Relaxed crystal structures

CdSe (P3221), relaxed in vdW-DF-cx:
{"group": "P3_221", "cell": {"a": 4.117, "c": 9.819}, "sites": [["Cd", "3a", 0.3795, 0, "2/3"], ["Se", "3b", 0.433, 0, "1/6"]]}
